Relaxed point defects in Ti2Si3 (Pmmn)

Each is one defect in a periodic cell, named by the atoms that it adds and removes. Nearby atoms may have rearranged, and its site needn't be the most stable one. Unless it was free, the lattice is the bulk crystal's, which may come from another functional.

One Ti vacancy (Si48Ti31), relaxed in r2SCAN:
79
Lattice="7.0522 -7.1345 0 -14.1045 0 0 0 0 -11.4682" pbc="T T T"
Ti -0.882 -4.461 -10.458
Ti 2.645 -4.461 -10.458
Ti -7.934 -0.89 -10.458
Ti -4.407 -0.89 -10.458
Ti -7.956 -4.442 -10.438
Ti -4.385 -4.442 -10.438
Ti -11.438 -0.909 -10.438
Ti -0.904 -0.909 -10.438
Si -6.171 -6.243 -10.056
Si -2.648 -6.243 -9.927
Si 0.882 -6.243 -9.919
Si 4.411 -6.243 -9.927
Si -9.697 -2.675 -9.915
Si -6.171 -2.677 -9.914
Si -2.645 -2.675 -9.915
Si 0.882 -2.674 -9.914
Si -6.171 -4.488 -8.391
Si -2.642 -4.46 -8.361
Si 0.882 -4.458 -8.363
Si 4.405 -4.46 -8.361
Si -13.223 -0.863 -8.391
Si -9.694 -0.891 -8.361
Si -6.171 -0.892 -8.363
Si -2.647 -0.891 -8.361
Ti -4.403 -6.243 -7.719
Ti -0.875 -6.243 -7.718
Ti 2.638 -6.243 -7.718
Ti 6.166 -6.243 -7.719
Ti -7.929 -2.679 -7.724
Ti -4.412 -2.679 -7.724
Ti -0.877 -2.672 -7.724
Ti 2.64 -2.672 -7.724
Si -6.171 -6.243 -5.731
Si -2.642 -6.243 -5.72
Si 0.882 -6.243 -5.715
Si 4.405 -6.243 -5.72
Si -7.938 -4.465 -5.747
Si -4.403 -4.465 -5.747
Si -0.881 -4.451 -5.745
Si 2.644 -4.451 -5.745
Si -9.697 -2.675 -5.718
Si -6.171 -2.68 -5.726
Si -2.645 -2.675 -5.718
Si 0.882 -2.671 -5.726
Si -11.455 -0.885 -5.747
Si -7.933 -0.899 -5.745
Si -4.409 -0.899 -5.745
Si -0.886 -0.885 -5.747
Ti -2.642 -4.46 -3.75
Ti 4.405 -4.46 -3.75
Ti -6.171 -4.448 -3.758
Ti -9.694 -0.891 -3.75
Ti -2.647 -0.891 -3.75
Ti 0.882 -0.903 -3.758
Ti 0.882 -4.451 -3.74
Ti -6.171 -0.9 -3.74
Si -7.907 -6.243 -3.094
Si -4.434 -6.243 -3.094
Si -0.887 -6.243 -3.119
Si 2.65 -6.243 -3.119
Si -11.453 -2.655 -3.072
Si -7.941 -2.695 -3.072
Si -4.401 -2.695 -3.072
Si -0.889 -2.655 -3.072
Si -0.903 -4.467 -1.562
Si 2.666 -4.467 -1.562
Si -7.955 -0.883 -1.562
Si -4.386 -0.883 -1.562
Si -7.814 -4.515 -1.525
Si -4.527 -4.515 -1.525
Si -11.58 -0.836 -1.525
Si -0.762 -0.836 -1.525
Ti -2.674 -6.243 -1.019
Ti 0.882 -6.243 -1.016
Ti 4.437 -6.243 -1.019
Ti -9.697 -2.675 -1.027
Ti -2.645 -2.675 -1.027
Ti 0.882 -2.712 -1.011
Ti -6.171 -2.639 -1.011

One Si vacancy (Si47Ti32), relaxed in r2SCAN:
79
Lattice="7.0522 -7.1345 0 -14.1045 0 0 0 0 -11.4682" pbc="T T T"
Ti -7.977 -4.459 -10.479
Ti -4.365 -4.459 -10.479
Ti -0.881 -4.459 -10.456
Ti 2.644 -4.459 -10.456
Ti -11.484 -0.862 -10.449
Ti -7.909 -0.921 -10.449
Ti -4.432 -0.921 -10.449
Ti -0.857 -0.862 -10.449
Si -2.623 -6.259 -9.908
Si 4.386 -6.259 -9.908
Si 0.882 -6.249 -9.906
Si -9.719 -2.66 -9.908
Si -2.623 -2.66 -9.908
Si 0.882 -2.669 -9.906
Si -6.171 -6.101 -9.746
Si -6.171 -2.817 -9.746
Si -9.659 -4.459 -8.365
Si -2.682 -4.459 -8.365
Si 0.882 -4.459 -8.363
Si -13.223 -0.876 -8.361
Si -6.171 -0.907 -8.361
Si -9.697 -0.892 -8.336
Si -2.645 -0.892 -8.336
Ti -4.382 -6.275 -7.735
Ti 6.145 -6.275 -7.735
Ti -0.888 -6.239 -7.722
Ti 2.651 -6.239 -7.722
Ti -11.454 -2.68 -7.722
Ti -0.888 -2.68 -7.722
Ti -7.959 -2.643 -7.735
Ti -4.382 -2.643 -7.735
Si -6.171 -6.223 -5.776
Si -7.912 -4.459 -5.802
Si -4.43 -4.459 -5.802
Si -6.171 -2.695 -5.776
Si -11.457 -0.889 -5.754
Si -7.937 -0.895 -5.754
Si -4.405 -0.895 -5.754
Si -0.885 -0.889 -5.754
Si -2.651 -6.24 -5.727
Si 0.882 -6.242 -5.725
Si 4.414 -6.24 -5.727
Si -0.883 -4.459 -5.744
Si 2.646 -4.459 -5.744
Si -9.69 -2.678 -5.727
Si -2.651 -2.678 -5.727
Si 0.882 -2.676 -5.725
Ti -6.171 -0.891 -3.753
Ti 0.882 -0.893 -3.753
Ti -9.694 -4.459 -3.746
Ti -6.171 -4.459 -3.749
Ti -2.648 -4.459 -3.746
Ti 0.882 -4.459 -3.742
Ti -9.697 -0.892 -3.745
Ti -2.645 -0.892 -3.745
Si -7.924 -6.242 -3.107
Si -4.417 -6.242 -3.107
Si -0.882 -6.246 -3.108
Si 2.645 -6.246 -3.108
Si -11.459 -2.672 -3.108
Si -7.924 -2.676 -3.107
Si -4.417 -2.676 -3.107
Si -0.882 -2.672 -3.108
Si -7.924 -4.459 -1.556
Si -4.418 -4.459 -1.556
Si -0.88 -4.459 -1.557
Si 2.643 -4.459 -1.557
Si -11.465 -0.888 -1.55
Si -7.929 -0.895 -1.55
Si -4.412 -0.895 -1.55
Si -0.877 -0.888 -1.55
Ti -6.171 -6.239 -0.952
Ti -2.647 -6.238 -1.009
Ti 0.882 -6.245 -1.005
Ti 4.41 -6.238 -1.009
Ti -9.695 -2.68 -1.009
Ti -6.171 -2.679 -0.952
Ti -2.647 -2.68 -1.009
Ti 0.882 -2.673 -1.005
